Relaxed structures: R-3m CaCN2(11-20) on P63/mmc MoSe2(0001)

3 cells of CaCN2(11-20) on 10 of MoSe2(0001), with [2-201] along [11-20]; the film is strained by +4.2% and −3.3% in the plane and −0.9% along its normal. The learned potential PET-MAD placed the film on the substrate, for up to three pairs of terminations. DFT then relaxed up to 6 Å on each side of the interface, with the rest of the substrate held and the rest of the film rigid, and the same atoms of each slab alone.

The strained slab of R-3m CaCN2(11-20) alone (30 C, 30 Ca and 60 N atoms), relaxed in r2SCAN+rVV10:
120
Lattice="-6.6199 0 0 -1.655 -14.3326 0 0 0 30.24" pbc="T T F"
N -3.23 -13.962 7.053
N -2.626 -10.371 7.05
Ca -4.859 -9.775 7.091
C -1.549 -9.778 7.051
N -7.092 -9.184 7.053
N -6.488 -5.594 7.05
C -5.411 -5 7.051
Ca -2.1 -4.998 7.091
N -4.334 -4.407 7.053
N -3.73 -0.816 7.05
Ca -5.962 -0.22 7.091
C -2.652 -0.223 7.051
Ca -2.929 -12.165 8.689
Ca -6.791 -7.387 8.689
Ca -4.032 -2.61 8.689
N -7.219 -12.906 8.758
C -6.238 -12.164 8.762
N -5.258 -11.422 8.758
N -4.46 -8.128 8.758
C -3.48 -7.387 8.762
N -2.5 -6.645 8.758
N -1.702 -3.351 8.758
C -0.722 -2.609 8.762
N -6.362 -1.867 8.758
N -3.34 -13.791 10.584
N -2.521 -10.536 10.583
Ca -4.861 -9.775 10.603
C -1.551 -9.775 10.583
N -7.202 -9.014 10.584
N -6.382 -5.758 10.583
C -5.413 -4.997 10.583
Ca -2.103 -4.997 10.603
N -4.443 -4.237 10.584
N -3.624 -0.981 10.583
Ca -5.964 -0.219 10.603
C -2.654 -0.22 10.583
N -7.191 -12.937 12.395
C -6.24 -12.163 12.396
Ca -2.931 -12.162 12.395
N -5.29 -11.387 12.398
N -4.433 -8.159 12.395
Ca -6.793 -7.385 12.395
C -3.481 -7.386 12.396
N -2.531 -6.61 12.398
N -1.674 -3.382 12.395
Ca -4.035 -2.607 12.395
C -0.723 -2.608 12.396
N -6.393 -1.832 12.398
N -3.359 -13.776 14.214
N -2.502 -10.548 14.211
Ca -4.862 -9.773 14.212
C -1.551 -9.774 14.212
N -7.221 -8.999 14.214
N -6.364 -5.77 14.211
C -5.412 -4.997 14.212
Ca -2.104 -4.996 14.212
N -4.462 -4.221 14.214
N -3.605 -0.993 14.211
Ca -5.965 -0.218 14.212
C -2.654 -0.219 14.212
N -7.191 -12.937 16.028
C -6.24 -12.163 16.029
Ca -2.931 -12.162 16.028
N -5.29 -11.387 16.031
N -4.433 -8.159 16.028
Ca -6.793 -7.385 16.028
C -3.481 -7.386 16.029
N -2.531 -6.61 16.031
N -1.674 -3.382 16.028
Ca -4.035 -2.607 16.028
C -0.723 -2.608 16.029
N -6.393 -1.832 16.031
N -3.359 -13.776 17.847
N -2.502 -10.548 17.844
Ca -4.862 -9.773 17.845
C -1.551 -9.774 17.845
N -7.221 -8.999 17.847
N -6.364 -5.77 17.844
C -5.412 -4.997 17.845
Ca -2.104 -4.996 17.845
N -4.462 -4.221 17.847
N -3.605 -0.993 17.844
Ca -5.965 -0.218 17.845
C -2.654 -0.219 17.845
Ca -2.927 -12.162 19.642
Ca -6.789 -7.385 19.642
Ca -4.031 -2.607 19.642
N -7.208 -12.923 19.671
C -6.24 -12.163 19.674
N -5.272 -11.402 19.672
N -4.449 -8.146 19.671
C -3.481 -7.385 19.674
N -2.513 -6.625 19.672
N -1.691 -3.368 19.671
C -0.723 -2.608 19.674
N -6.375 -1.847 19.672
N -3.325 -13.814 21.493
N -2.528 -10.509 21.491
C -1.548 -9.773 21.484
N -7.186 -9.037 21.493
N -6.39 -5.732 21.491
C -5.409 -4.995 21.484
N -4.428 -4.259 21.493
N -3.632 -0.954 21.491
C -2.651 -0.218 21.484
Ca -4.858 -9.777 21.569
Ca -2.1 -4.999 21.569
Ca -5.961 -0.222 21.569
N -7.306 -12.771 23.235
C -6.234 -12.169 23.242
Ca -2.921 -12.162 23.162
N -5.162 -11.571 23.225
N -4.547 -7.994 23.235
Ca -6.783 -7.384 23.162
C -3.476 -7.392 23.242
N -2.404 -6.793 23.225
N -1.789 -3.216 23.235
Ca -4.024 -2.607 23.162
C -0.718 -2.615 23.242
N -6.265 -2.016 23.225
